Relaxed structures from a DFT study of N at the coincidence interface of Ir(111) with Al-terminated α-Al2O3(0001)

They can include metastable forms and reference structures, such as a clean host or a free molecule. Learned potentials proposed many of the starting structures, and made any amorphous part.

A periodic cell (Al32Ir72NO48), relaxed in r2SCAN with the first 28 atoms held:
153
Lattice="8.1561 4.7089 0 -8.1561 4.7089 0 0 0 22.6307" pbc="T T T"
O 1.307 0.859 19.34
O 2.683 3.057 19.34
O -2.771 3.213 19.34
O 0.092 3.15 19.34
O 5.385 3.213 19.34
O -1.395 5.411 19.34
O 6.761 5.411 19.34
O -3.987 5.504 19.34
O 4.17 5.504 19.34
O 1.307 5.568 19.34
O 2.683 7.766 19.34
O 0.092 7.859 19.34
Al -1.358 2.355 19.855
Al -5.436 4.71 19.855
Al 2.72 4.71 19.855
Al -1.358 7.064 19.855
Ir 1.306 0.819 21.893
Ir 2.718 3.076 21.893
Ir -2.772 3.174 21.893
Ir 0.058 3.17 21.893
Ir 5.384 3.174 21.893
Ir -1.36 5.43 21.893
Ir 6.796 5.43 21.893
Ir -4.02 5.525 21.893
Ir 1.306 5.528 21.893
Ir 4.136 5.525 21.893
Ir 2.718 7.785 21.893
Ir 0.058 7.879 21.893
Ir -1.359 2.355 1.425
Ir -5.437 4.709 1.425
Ir 2.719 4.709 1.423
Ir -1.359 7.063 1.425
Ir 0 0 1.456
Ir -4.077 2.354 1.458
Ir 1.36 2.355 1.463
Ir 4.078 2.355 1.458
Ir -2.718 4.709 1.461
Ir 0.001 4.709 1.458
Ir 5.437 4.709 1.463
Ir 1.36 7.064 1.463
Ir -2.717 1.571 3.633
Ir 0.001 1.57 3.631
Ir -6.796 3.926 3.631
Ir -4.078 3.927 3.631
Ir -1.359 3.922 3.63
Ir 1.362 3.924 3.631
Ir 4.079 3.927 3.631
Ir -5.436 6.278 3.632
Ir -2.715 6.279 3.63
Ir 0.001 6.28 3.633
Ir 2.718 6.278 3.631
Ir -1.357 8.633 3.632
Ir -1.363 0.789 5.851
Ir 1.368 0.79 5.851
Ir -5.431 3.138 5.86
Ir -2.72 3.145 5.859
Ir 0.002 3.145 5.86
Ir 2.725 3.145 5.859
Ir 5.435 3.138 5.86
Ir -4.071 5.497 5.858
Ir -1.359 5.49 5.859
Ir 1.364 5.489 5.859
Ir 4.074 5.496 5.859
Ir 0.002 7.843 5.851
Ir 0.003 0.002 8.018
Ir -1.367 2.361 8.021
Ir 1.373 2.361 8.022
Ir -5.425 4.717 8.023
Ir -2.716 4.71 8.037
Ir 2.721 4.71 8.042
Ir 5.431 4.717 8.022
Ir -1.355 7.053 8.022
Ir 1.361 7.053 8.021
Ir -4.076 2.356 8.077
Ir 4.081 2.356 8.075
Ir 0.003 4.71 8.077
Ir -2.702 1.56 10.245
Ir 2.703 1.563 10.245
Ir 0.002 1.738 10.173
Ir -6.65 3.842 10.173
Ir 6.655 3.842 10.172
Ir 0.003 6.298 10.245
Ir -1.409 3.924 10.267
Ir 1.412 3.92 10.27
Ir -4.052 3.971 10.268
Ir 4.06 3.972 10.27
Ir -2.689 6.237 10.268
Ir 2.691 6.238 10.269
N 0.002 0.001 10.972
Al -4.066 2.346 12.356
Al 4.067 2.35 12.356
Al 0.003 4.724 12.356
Al 0.001 0.001 12.795
O 2.622 1.552 12.874
O -1.444 3.929 12.874
O 1.411 3.862 12.87
O -4.031 3.997 12.873
O 4.109 4 12.871
O -2.678 6.203 12.874
O 5.504 6.204 12.874
O 2.64 6.267 12.871
O 0.034 6.373 12.874
O 0.049 1.697 12.969
O 6.665 3.903 12.969
O 1.446 8.53 12.97
Al -1.367 2.38 13.79
Al -5.41 4.705 13.79
Al 2.72 4.71 13.763
Al -1.375 7.044 13.79
Al -2.717 4.71 14.028
Al 1.36 2.374 14.059
Al 5.423 4.699 14.059
Al 1.378 7.055 14.059
O -1.362 0.891 15.038
O -2.618 3.095 15.024
O 2.712 3.252 15.023
O -6.702 5.445 15.038
O -4.165 5.43 15.024
O 1.461 5.445 15.023
O 3.987 5.432 15.023
O -1.369 5.603 15.024
O -0.088 7.793 15.038
O -0.094 3.098 15.053
O -5.425 3.243 15.053
O -2.634 7.787 15.053
Al 0.001 0.001 15.908
Al -4.066 2.351 15.873
Al 0 4.721 15.873
Al -4.086 7.057 15.873
Al -1.349 2.364 16.358
Al -5.433 4.697 16.358
Al 2.72 4.71 16.351
Al -1.37 7.067 16.358
O 0.007 1.462 17.215
O 2.81 1.627 17.203
O -4.066 3.816 17.213
O 4.082 3.816 17.209
O -1.269 3.989 17.213
O 1.265 3.977 17.209
O 6.889 3.984 17.215
O 0.005 6.173 17.203
O -2.818 6.324 17.213
O 2.813 6.335 17.209
O 5.345 6.329 17.203
O 1.263 8.683 17.215
Al 1.362 2.357 18.177
Al -2.718 4.71 18.18
Al 5.436 4.71 18.177
Al 1.361 7.062 18.177
Al -4.077 2.356 18.442
Al 4.079 2.355 18.442
Al 0.001 4.71 18.442
Al 0.001 0.001 18.455

A periodic cell (Al32Ir72NO48), relaxed in r2SCAN with the first 28 atoms held:
153
Lattice="8.1561 4.7089 0 -8.1561 4.7089 0 0 0 22.6307" pbc="T T T"
O 1.307 0.859 19.34
O 2.683 3.057 19.34
O -2.771 3.213 19.34
O 0.092 3.15 19.34
O 5.385 3.213 19.34
O -1.395 5.411 19.34
O 6.761 5.411 19.34
O -3.987 5.504 19.34
O 4.17 5.504 19.34
O 1.307 5.568 19.34
O 2.683 7.766 19.34
O 0.092 7.859 19.34
Al -1.358 2.355 19.855
Al -5.436 4.71 19.855
Al 2.72 4.71 19.855
Al -1.358 7.064 19.855
Ir 1.306 0.819 21.893
Ir 2.718 3.076 21.893
Ir -2.772 3.174 21.893
Ir 0.058 3.17 21.893
Ir 5.384 3.174 21.893
Ir -1.36 5.43 21.893
Ir 6.796 5.43 21.893
Ir -4.02 5.525 21.893
Ir 1.306 5.528 21.893
Ir 4.136 5.525 21.893
Ir 2.718 7.785 21.893
Ir 0.058 7.879 21.893
Ir -1.361 2.354 1.427
Ir -5.439 4.707 1.429
Ir 2.719 4.708 1.427
Ir -1.36 7.061 1.427
Ir 1.358 2.352 1.465
Ir -2.717 4.708 1.465
Ir -0.002 4.71 1.462
Ir 5.436 4.708 1.465
Ir -4.078 7.062 1.462
Ir 1.359 7.06 1.465
Ir 4.079 7.059 1.462
Ir -0.001 9.415 1.462
Ir -0.001 1.567 3.637
Ir -4.084 3.924 3.632
Ir -1.355 3.921 3.641
Ir 1.358 3.918 3.631
Ir 4.076 3.92 3.639
Ir -5.437 6.276 3.638
Ir -2.721 6.278 3.638
Ir -0.001 6.279 3.643
Ir 2.721 6.279 3.642
Ir 5.439 6.276 3.641
Ir -1.355 8.633 3.636
Ir 1.358 8.633 3.636
Ir -1.362 0.787 5.869
Ir -2.731 3.144 5.855
Ir -0.01 3.143 5.865
Ir 2.729 3.139 5.865
Ir -6.799 5.491 5.867
Ir -4.071 5.5 5.865
Ir -1.356 5.494 5.874
Ir 1.359 5.477 5.856
Ir 4.082 5.494 5.874
Ir 0.003 7.841 5.87
Ir 2.718 7.835 5.865
Ir -2.706 7.854 5.854
Ir -1.365 2.359 8.032
Ir 1.36 2.352 8.027
Ir -5.437 4.707 8.027
Ir -2.721 4.711 8.041
Ir 2.72 4.702 8.045
Ir 1.362 7.052 8.034
Ir -4.08 2.356 8.094
Ir 0.002 4.703 8.095
Ir 5.447 4.705 8.06
Ir -4.064 7.069 8.067
Ir -1.356 7.07 8.066
Ir 0 9.416 8.075
Ir -0.17 1.696 10.22
Ir -5.3 6.356 10.229
Ir 1.386 8.414 10.22
Ir -4.054 3.931 10.253
Ir -1.403 3.941 10.269
Ir 1.379 3.932 10.256
Ir 4.086 3.95 10.264
Ir 6.754 3.9 10.299
Ir 2.713 6.228 10.275
Ir -2.692 6.263 10.268
Ir -0.008 6.277 10.274
Ir 5.434 6.264 10.268
N -6.825 5.468 10.916
Al 0.084 0.049 12.389
Al 4.052 2.344 12.408
Al -4.082 2.371 12.373
Al 0.004 4.689 12.375
O 6.745 3.931 12.788
O -2.656 6.212 12.839
O 0.043 6.35 12.85
O 1.421 3.841 12.869
O -1.455 3.917 12.876
O -4.048 4.023 12.873
O 4.126 4.014 12.851
O 5.49 6.217 12.861
O 2.632 6.265 12.86
O 2.66 1.589 13.042
O 0.031 1.66 12.977
O 1.41 8.537 12.965
Al -1.348 7.077 13.732
Al -1.368 2.363 13.792
Al -5.434 4.703 13.819
Al 2.725 4.708 13.763
Al -2.717 4.719 14.033
Al 5.444 4.72 14.009
Al 1.364 7.06 14.048
Al 1.357 2.354 14.087
O -1.382 0.888 15.029
O -2.62 3.095 15.021
O -0.096 3.092 15.049
O -5.434 3.238 15.044
O 2.713 3.272 15.046
O 1.456 5.449 15.013
O 3.992 5.438 15.006
O -1.363 5.612 15.004
O -2.621 7.804 14.979
O -0.105 7.787 15.014
O -6.693 5.441 15.079
O -4.145 5.418 15.054
Al -4.071 2.35 15.867
Al -0.002 4.721 15.866
Al 8.149 4.707 15.868
Al -4.072 7.066 15.859
Al 2.722 4.708 16.346
Al -1.357 7.065 16.33
Al -1.356 2.36 16.357
Al -5.437 4.707 16.37
O 0.001 1.462 17.212
O 2.815 1.633 17.213
O -4.069 3.814 17.216
O 4.093 3.819 17.2
O -1.272 3.991 17.207
O 1.264 3.979 17.208
O 6.887 3.981 17.199
O 0.006 6.172 17.197
O -2.809 6.336 17.198
O 2.813 6.333 17.205
O 5.342 6.33 17.204
O 1.26 8.675 17.214
Al 1.361 2.356 18.174
Al -2.718 4.712 18.173
Al 5.44 4.709 18.171
Al 1.36 7.062 18.173
Al -4.077 2.355 18.44
Al 4.08 2.357 18.436
Al -8.154 4.709 18.44
Al 0.001 4.71 18.438

A periodic cell (Al32Ir72NO48), relaxed in r2SCAN with the first 28 atoms held:
153
Lattice="8.1561 4.7089 0 -8.1561 4.7089 0 0 0 22.6307" pbc="T T T"
O 1.307 0.859 19.34
O 2.683 3.057 19.34
O -2.771 3.213 19.34
O 0.092 3.15 19.34
O 5.385 3.213 19.34
O -1.395 5.411 19.34
O 6.761 5.411 19.34
O -3.987 5.504 19.34
O 4.17 5.504 19.34
O 1.307 5.568 19.34
O 2.683 7.766 19.34
O 0.092 7.859 19.34
Al -1.358 2.355 19.855
Al -5.436 4.71 19.855
Al 2.72 4.71 19.855
Al -1.358 7.064 19.855
Ir 1.306 0.819 21.893
Ir 2.718 3.076 21.893
Ir -2.772 3.174 21.893
Ir 0.058 3.17 21.893
Ir 5.384 3.174 21.893
Ir -1.36 5.43 21.893
Ir 6.796 5.43 21.893
Ir -4.02 5.525 21.893
Ir 1.306 5.528 21.893
Ir 4.136 5.525 21.893
Ir 2.718 7.785 21.893
Ir 0.058 7.879 21.893
Ir -1.361 2.349 1.43
Ir -5.44 4.708 1.433
Ir 2.717 4.707 1.432
Ir -1.362 7.065 1.432
Ir 1.357 2.353 1.472
Ir 4.08 2.355 1.465
Ir -2.721 4.708 1.47
Ir -0.002 4.707 1.468
Ir 5.437 4.707 1.472
Ir 8.153 4.707 1.468
Ir 1.353 7.065 1.468
Ir 4.077 7.062 1.467
Ir 0 1.569 3.65
Ir -6.797 3.925 3.649
Ir -4.081 3.924 3.649
Ir -1.361 3.912 3.635
Ir 1.358 3.923 3.649
Ir 4.074 3.926 3.649
Ir -5.432 6.28 3.638
Ir -2.719 6.275 3.648
Ir -0.005 6.275 3.648
Ir 2.708 6.281 3.635
Ir 5.432 6.277 3.648
Ir -1.36 8.631 3.655
Ir -1.362 5.459 5.848
Ir 4.047 5.508 5.847
Ir 1.379 0.796 5.857
Ir -2.724 3.128 5.886
Ir -0.003 3.132 5.886
Ir 2.723 3.14 5.884
Ir 5.433 3.137 5.888
Ir -4.075 5.497 5.884
Ir 1.347 5.495 5.886
Ir 6.793 5.491 5.886
Ir -0.004 7.846 5.887
Ir 2.711 7.85 5.886
Ir 5.273 4.801 8.032
Ir -1.361 6.873 8.035
Ir 0.156 0.09 8.063
Ir -4.094 2.376 8.117
Ir -1.364 2.356 8.088
Ir 1.374 2.377 8.066
Ir 4.076 2.353 8.128
Ir -5.411 4.71 8.07
Ir -2.734 4.683 8.07
Ir 0.01 4.684 8.118
Ir 2.689 4.708 8.072
Ir 1.357 7.058 8.086
N -1.374 8.624 8.82
Ir 2.67 1.544 10.286
Ir -0.002 1.617 10.308
Ir -1.416 3.886 10.288
Ir 1.394 3.889 10.287
Ir -4.089 3.975 10.287
Ir 4.058 3.988 10.324
Ir -2.676 6.229 10.326
Ir 5.486 6.24 10.335
Ir -0.008 6.345 10.338
Ir 2.655 6.253 10.288
Ir 1.397 8.607 10.309
Ir 6.711 3.885 10.695
Al -4.078 2.361 12.344
Al 0.007 4.703 12.344
Al 4.071 2.352 12.351
Al -8.094 4.743 12.433
O 2.628 1.559 12.877
O 0.047 1.685 12.885
O -1.446 3.922 12.866
O 1.421 3.856 12.868
O 6.729 3.925 12.893
O -4.031 4.009 12.87
O 4.123 4.004 12.874
O -2.665 6.212 12.868
O 5.493 6.21 12.867
O 2.636 6.268 12.865
O 0.043 6.36 12.862
O 1.445 8.549 12.884
Al -1.36 2.367 13.772
Al -5.417 4.712 13.78
Al 2.724 4.712 13.765
Al -1.352 7.054 13.778
Al 1.368 2.367 14.043
Al -2.713 4.71 14.028
Al 5.434 4.716 14.046
Al 1.372 7.06 14.036
O -1.361 0.895 15.011
O -2.616 3.094 15.014
O -0.088 3.085 15.021
O -5.435 3.25 15.021
O 2.718 3.253 15.017
O -6.696 5.446 15.015
O -4.161 5.436 15.017
O 1.462 5.447 15.013
O 3.991 5.437 15.015
O -1.362 5.605 15.013
O -2.615 7.802 15.015
O -0.084 7.789 15.011
Al -4.072 2.357 15.866
Al -8.152 4.71 15.868
Al 0.005 4.713 15.865
Al -4.073 7.065 15.865
Al -1.354 2.359 16.35
Al 2.722 4.711 16.349
Al -5.434 4.709 16.352
Al -1.357 7.066 16.352
O 0.009 1.462 17.199
O 2.812 1.631 17.198
O -4.067 3.817 17.2
O 4.088 3.817 17.198
O -1.266 3.988 17.2
O 1.265 3.975 17.199
O 6.891 3.986 17.198
O 0.01 6.172 17.197
O -2.813 6.329 17.199
O 2.813 6.34 17.199
O 5.344 6.329 17.197
O 1.264 8.683 17.199
Al 1.361 2.356 18.178
Al -2.717 4.71 18.179
Al 5.439 4.71 18.178
Al 1.362 7.064 18.179
Al 0.002 0.001 18.443
Al -4.076 2.355 18.442
Al 4.079 2.355 18.442
Al 0.002 4.71 18.442

A periodic cell (Al32Ir72NO48), relaxed in r2SCAN with the first 28 atoms held:
153
Lattice="8.1561 4.7089 0 -8.1561 4.7089 0 0 0 22.6307" pbc="T T T"
O 1.307 0.859 19.34
O 2.683 3.057 19.34
O -2.771 3.213 19.34
O 0.092 3.15 19.34
O 5.385 3.213 19.34
O -1.395 5.411 19.34
O 6.761 5.411 19.34
O -3.987 5.504 19.34
O 4.17 5.504 19.34
O 1.307 5.568 19.34
O 2.683 7.766 19.34
O 0.092 7.859 19.34
Al -1.358 2.355 19.855
Al -5.436 4.71 19.855
Al 2.72 4.71 19.855
Al -1.358 7.064 19.855
Ir 1.306 0.819 21.893
Ir 2.718 3.076 21.893
Ir -2.772 3.174 21.893
Ir 0.058 3.17 21.893
Ir 5.384 3.174 21.893
Ir -1.36 5.43 21.893
Ir 6.796 5.43 21.893
Ir -4.02 5.525 21.893
Ir 1.306 5.528 21.893
Ir 4.136 5.525 21.893
Ir 2.718 7.785 21.893
Ir 0.058 7.879 21.893
Ir -1.359 2.354 1.424
Ir -5.438 4.709 1.424
Ir 2.72 4.709 1.423
Ir -1.359 7.062 1.424
Ir -4.077 2.354 1.461
Ir 1.361 2.355 1.465
Ir 4.079 2.354 1.46
Ir -8.155 4.708 1.46
Ir -2.719 4.71 1.465
Ir 0.001 4.709 1.46
Ir 5.437 4.708 1.465
Ir 1.359 7.064 1.463
Ir -2.718 1.57 3.635
Ir 0.001 1.57 3.635
Ir 2.722 1.571 3.636
Ir -4.078 3.924 3.635
Ir -1.357 3.924 3.635
Ir 1.36 3.926 3.634
Ir 4.079 3.923 3.636
Ir -2.72 6.28 3.635
Ir 0.002 6.277 3.635
Ir 2.721 6.281 3.634
Ir -1.356 8.633 3.635
Ir 1.358 8.633 3.634
Ir -2.73 3.147 5.851
Ir 0.015 3.149 5.85
Ir 2.732 3.142 5.863
Ir -6.795 5.492 5.87
Ir -4.083 5.504 5.863
Ir -1.356 5.496 5.869
Ir 1.365 5.501 5.865
Ir 4.077 5.495 5.87
Ir 6.799 5.48 5.85
Ir -2.722 7.839 5.864
Ir 0.006 7.843 5.865
Ir 2.713 7.848 5.865
Ir -1.357 2.356 7.965
Ir 1.367 2.371 8.03
Ir -2.732 4.708 8.029
Ir 2.723 4.713 8.05
Ir 5.45 4.698 8.029
Ir -4.087 2.371 8.064
Ir 4.08 2.355 8.098
Ir -5.439 4.71 8.05
Ir 0.02 4.713 8.065
Ir -1.355 7.062 8.051
Ir 1.362 7.064 8.065
Ir -0.004 9.401 8.064
Ir 0.084 1.52 10.179
Ir -1.358 4.02 10.18
Ir 5.356 6.233 10.178
Ir 2.701 1.566 10.275
Ir 1.414 3.915 10.267
Ir 4.086 3.944 10.275
Ir -4.095 3.976 10.267
Ir -2.704 6.266 10.274
Ir 0.008 6.322 10.293
Ir 2.681 6.264 10.291
Ir -1.393 8.592 10.267
Ir 1.394 8.606 10.291
N -1.356 2.355 11.084
Al 0.004 0.046 12.387
Al 4.08 2.356 12.378
Al -0.039 4.689 12.387
Al 4.118 7.039 12.387
O 1.403 3.839 12.834
O 6.702 3.931 12.834
O -4.024 4.004 12.834
O 2.627 6.261 12.82
O 0.032 6.37 12.819
O 1.423 8.562 12.82
O 2.629 1.558 12.863
O 4.114 4.01 12.864
O -2.661 6.206 12.864
O 0.055 1.609 13.064
O -1.419 3.952 13.063
O 5.446 6.213 13.064
Al -5.424 4.701 13.748
Al 2.707 4.703 13.748
Al -1.357 7.079 13.748
Al -1.358 2.355 13.86
Al 1.361 7.064 13.998
Al 1.357 2.344 14.077
Al -2.707 4.712 14.077
Al 5.431 4.718 14.077
O -5.433 3.235 14.983
O 2.71 3.245 15.009
O -6.665 5.424 15.043
O -4.163 5.434 15.009
O 1.441 5.445 14.982
O 3.953 5.417 15.043
O -1.362 5.642 15.042
O -2.622 7.805 15.009
O -0.082 7.804 14.982
O -1.381 0.883 15.097
O -2.622 3.111 15.097
O -0.072 3.072 15.097
Al 4.079 2.355 15.862
Al -8.145 4.708 15.867
Al -0.002 4.719 15.867
Al 4.073 7.057 15.867
Al -5.437 4.708 16.342
Al 2.719 4.711 16.342
Al -1.357 7.064 16.342
Al -1.358 2.355 16.39
O 0.014 1.457 17.225
O 2.813 1.631 17.2
O -4.083 3.818 17.209
O 4.085 3.813 17.2
O -1.267 3.993 17.225
O 1.272 3.984 17.209
O 0.012 6.176 17.2
O -2.817 6.33 17.2
O 2.804 6.341 17.2
O 5.334 6.324 17.225
O -1.263 8.681 17.209
O 1.265 8.676 17.199
Al 1.363 2.357 18.173
Al -2.72 4.711 18.174
Al 5.439 4.706 18.173
Al 1.361 7.064 18.171
Al -4.079 2.355 18.44
Al 4.079 2.355 18.436
Al -8.154 4.708 18.44
Al 0.002 4.711 18.44

A periodic cell (Al32Ir72NO48), relaxed in r2SCAN with the first 28 atoms held:
153
Lattice="8.1561 4.7089 0 -8.1561 4.7089 0 0 0 22.6307" pbc="T T T"
O 1.307 0.859 19.34
O 2.683 3.057 19.34
O -2.771 3.213 19.34
O 0.092 3.15 19.34
O 5.385 3.213 19.34
O -1.395 5.411 19.34
O 6.761 5.411 19.34
O -3.987 5.504 19.34
O 4.17 5.504 19.34
O 1.307 5.568 19.34
O 2.683 7.766 19.34
O 0.092 7.859 19.34
Al -1.358 2.355 19.855
Al -5.436 4.71 19.855
Al 2.72 4.71 19.855
Al -1.358 7.064 19.855
Ir 1.306 0.819 21.893
Ir 2.718 3.076 21.893
Ir -2.772 3.174 21.893
Ir 0.058 3.17 21.893
Ir 5.384 3.174 21.893
Ir -1.36 5.43 21.893
Ir 6.796 5.43 21.893
Ir -4.02 5.525 21.893
Ir 1.306 5.528 21.893
Ir 4.136 5.525 21.893
Ir 2.718 7.785 21.893
Ir 0.058 7.879 21.893
Ir -1.36 2.354 1.427
Ir -5.436 4.708 1.426
Ir 2.72 4.71 1.427
Ir -1.359 7.063 1.425
Ir 0 0 1.46
Ir -4.077 2.355 1.459
Ir 1.359 2.355 1.46
Ir -2.719 4.71 1.461
Ir 0.001 4.709 1.46
Ir 5.439 4.71 1.461
Ir -4.077 7.063 1.46
Ir 1.359 7.063 1.461
Ir -2.719 1.573 3.633
Ir 0 1.57 3.634
Ir -6.797 3.926 3.632
Ir -4.079 3.923 3.634
Ir -1.356 3.926 3.632
Ir 1.361 3.925 3.633
Ir 4.079 3.924 3.632
Ir -5.435 6.279 3.634
Ir -2.718 6.283 3.633
Ir -0.002 6.277 3.633
Ir 2.723 6.279 3.634
Ir -1.354 8.632 3.633
Ir -0.01 3.149 5.849
Ir 2.735 3.148 5.848
Ir -6.796 5.48 5.849
Ir -1.358 0.783 5.867
Ir -2.728 3.142 5.861
Ir -4.074 5.496 5.867
Ir -1.361 5.502 5.861
Ir 1.359 5.497 5.867
Ir 4.088 5.504 5.86
Ir -0.002 7.843 5.862
Ir 2.726 7.839 5.86
Ir -2.709 7.85 5.862
Ir -1.363 2.372 8.025
Ir 1.363 2.356 7.964
Ir -5.445 4.697 8.025
Ir -2.718 4.715 8.044
Ir 2.738 4.708 8.026
Ir 5.445 4.71 8.043
Ir 1.359 7.061 8.044
Ir -4.076 2.356 8.096
Ir 4.093 2.371 8.062
Ir -0.018 4.715 8.06
Ir -1.357 7.065 8.068
Ir 0.01 9.401 8.061
Ir -0.083 1.521 10.172
Ir 1.359 4.025 10.172
Ir -5.35 6.229 10.173
Ir -2.702 1.564 10.27
Ir -4.076 3.94 10.271
Ir -1.413 3.92 10.26
Ir 6.762 3.904 10.292
Ir 4.103 3.975 10.261
Ir -2.68 6.259 10.293
Ir 0 6.323 10.292
Ir 2.707 6.271 10.271
Ir 1.392 8.589 10.259
N 1.363 2.358 11.057
Al 0.01 0.043 12.388
Al 4.038 2.342 12.388
Al -4.077 2.355 12.381
Al 0.033 4.681 12.388
O -1.443 3.899 12.848
O 6.705 3.915 12.818
O 4.099 4.011 12.847
O -2.662 6.204 12.816
O 0.039 6.365 12.816
O 1.425 8.574 12.847
O -4.045 4.014 12.866
O 5.5 6.207 12.866
O 2.627 6.263 12.865
O 0.046 1.603 13.068
O 2.67 1.593 13.068
O 1.366 3.87 13.069
Al -1.358 7.064 13.73
Al -1.36 2.354 13.805
Al -5.434 4.708 13.805
Al 2.72 4.712 13.805
Al -2.717 4.707 14.022
Al 5.437 4.711 14.022
Al 1.362 7.066 14.021
Al 1.361 2.355 14.135
O -2.627 3.096 15.012
O -5.443 3.24 15.012
O 3.996 5.438 15.012
O -1.355 5.606 14.985
O -2.622 7.79 14.985
O -0.097 7.796 14.985
O -1.402 0.881 15.055
O -0.114 3.08 15.091
O 2.726 3.27 15.091
O -6.685 5.424 15.091
O -4.137 5.408 15.055
O 1.466 5.485 15.055
Al -4.077 2.355 15.862
Al 0.005 4.723 15.867
Al 8.144 4.706 15.867
Al -4.067 7.054 15.867
Al -1.358 7.064 16.328
Al -1.358 2.36 16.366
Al -5.44 4.707 16.366
Al 2.724 4.708 16.366
O 0.003 1.457 17.22
O 2.817 1.628 17.22
O -4.074 3.812 17.21
O 4.099 3.82 17.213
O -1.278 3.994 17.213
O 1.262 3.98 17.22
O -0.001 6.174 17.198
O -2.808 6.333 17.198
O 2.816 6.338 17.21
O 5.339 6.333 17.209
O -1.266 8.685 17.198
O 1.26 8.669 17.213
Al 1.361 2.355 18.176
Al -2.719 4.712 18.172
Al 5.441 4.71 18.172
Al 1.36 7.061 18.172
Al -4.077 2.355 18.44
Al 4.081 2.358 18.439
Al -8.153 4.707 18.439
Al -0.002 4.71 18.439

A periodic cell (Al32Ir72NO48), relaxed in r2SCAN with the first 28 atoms held:
153
Lattice="8.1561 4.7089 0 -8.1561 4.7089 0 0 0 22.6307" pbc="T T T"
O 1.307 0.859 19.34
O 2.683 3.057 19.34
O -2.771 3.213 19.34
O 0.092 3.15 19.34
O 5.385 3.213 19.34
O -1.395 5.411 19.34
O 6.761 5.411 19.34
O -3.987 5.504 19.34
O 4.17 5.504 19.34
O 1.307 5.568 19.34
O 2.683 7.766 19.34
O 0.092 7.859 19.34
Al -1.358 2.355 19.855
Al -5.436 4.71 19.855
Al 2.72 4.71 19.855
Al -1.358 7.064 19.855
Ir 1.306 0.819 21.893
Ir 2.718 3.076 21.893
Ir -2.772 3.174 21.893
Ir 0.058 3.17 21.893
Ir 5.384 3.174 21.893
Ir -1.36 5.43 21.893
Ir 6.796 5.43 21.893
Ir -4.02 5.525 21.893
Ir 1.306 5.528 21.893
Ir 4.136 5.525 21.893
Ir 2.718 7.785 21.893
Ir 0.058 7.879 21.893
Ir -1.36 2.356 1.435
Ir -5.435 4.708 1.435
Ir 2.719 4.709 1.434
Ir -1.361 7.061 1.435
Ir 0.001 0 1.461
Ir -4.078 2.355 1.462
Ir 1.36 2.357 1.473
Ir 4.08 2.355 1.462
Ir -2.718 4.709 1.472
Ir 0.001 4.707 1.462
Ir 5.435 4.709 1.473
Ir 1.361 7.062 1.473
Ir -2.719 1.573 3.638
Ir 0.001 1.571 3.643
Ir -6.795 3.925 3.643
Ir -1.355 3.927 3.65
Ir 1.358 3.928 3.65
Ir 4.077 3.922 3.65
Ir -5.433 6.279 3.638
Ir -2.721 6.28 3.649
Ir 0 6.277 3.639
Ir 2.725 6.279 3.65
Ir -1.357 8.633 3.643
Ir -4.077 3.922 3.65
Ir -1.379 0.801 5.851
Ir -5.434 3.142 5.894
Ir -2.714 3.143 5.884
Ir 0.003 3.14 5.894
Ir 2.72 3.142 5.884
Ir 5.441 3.141 5.894
Ir -6.77 5.508 5.852
Ir -4.074 5.494 5.885
Ir -1.36 5.495 5.885
Ir 1.364 5.496 5.884
Ir 4.08 5.493 5.884
Ir 0.002 7.823 5.851
Ir 0.003 0.002 7.915
Ir -1.347 2.349 8.087
Ir -4.066 2.351 8.103
Ir 1.352 2.35 8.083
Ir 4.073 2.351 8.102
Ir -5.445 4.704 8.089
Ir -2.716 4.71 8.059
Ir 0.002 4.721 8.103
Ir 2.721 4.711 8.054
Ir 5.45 4.706 8.083
Ir -1.356 7.076 8.089
Ir 1.361 7.076 8.082
N 0.004 0.002 9.865
Ir -2.697 1.557 10.294
Ir 2.702 1.563 10.292
Ir -4.019 3.968 10.277
Ir -1.42 3.954 10.276
Ir 1.426 3.953 10.269
Ir 4.027 3.968 10.27
Ir -2.707 6.211 10.277
Ir 2.714 6.212 10.269
Ir 0.006 6.303 10.294
Ir 0.005 1.843 10.44
Ir -6.559 3.79 10.441
Ir 6.565 3.792 10.44
Al 0.002 0.001 12.402
Al 4.085 2.365 12.355
Al 0.007 4.699 12.355
Al 4.067 7.064 12.355
O 0.032 1.666 12.841
O 6.7 3.904 12.84
O 1.428 8.56 12.84
O 2.632 1.565 12.867
O -1.445 3.926 12.889
O 1.411 3.855 12.902
O -4.033 4 12.888
O 4.115 4.003 12.901
O -2.674 6.204 12.888
O 5.488 6.206 12.864
O 2.634 6.272 12.903
O 0.041 6.359 12.865
Al -1.371 2.364 13.771
Al -5.422 4.716 13.771
Al 2.72 4.71 13.784
Al -1.359 7.049 13.77
Al 1.371 2.367 14.041
Al -2.717 4.71 14.038
Al 5.424 4.713 14.041
Al 1.366 7.05 14.041
O -1.359 0.887 14.993
O -2.619 3.088 15.022
O -0.092 3.071 15.017
O 2.713 3.248 15.03
O -5.449 3.255 15.017
O -6.707 5.444 14.993
O -4.17 5.435 15.023
O 1.458 5.446 15.03
O 3.989 5.435 15.03
O -1.362 5.606 15.022
O -2.611 7.803 15.016
O -0.086 7.798 14.992
Al 0.001 0.001 15.865
Al -4.08 2.357 15.867
Al 4.083 2.357 15.867
Al 0.001 4.705 15.867
Al -1.359 2.357 16.35
Al -5.435 4.71 16.35
Al -1.359 7.063 16.349
Al 2.72 4.71 16.357
O 0.007 1.46 17.194
O 2.808 1.629 17.199
O -4.07 3.815 17.199
O 4.088 3.815 17.202
O -1.267 3.986 17.199
O 1.261 3.973 17.202
O 6.891 3.985 17.194
O 0.008 6.174 17.199
O -2.816 6.328 17.199
O 2.811 6.341 17.202
O 5.344 6.326 17.199
O 1.262 8.684 17.194
Al 1.36 2.355 18.179
Al -2.717 4.71 18.179
Al 5.439 4.709 18.179
Al 1.36 7.065 18.179
Al 0.001 0.001 18.442
Al -4.077 2.355 18.443
Al 4.079 2.355 18.443
Al 0.001 4.71 18.442
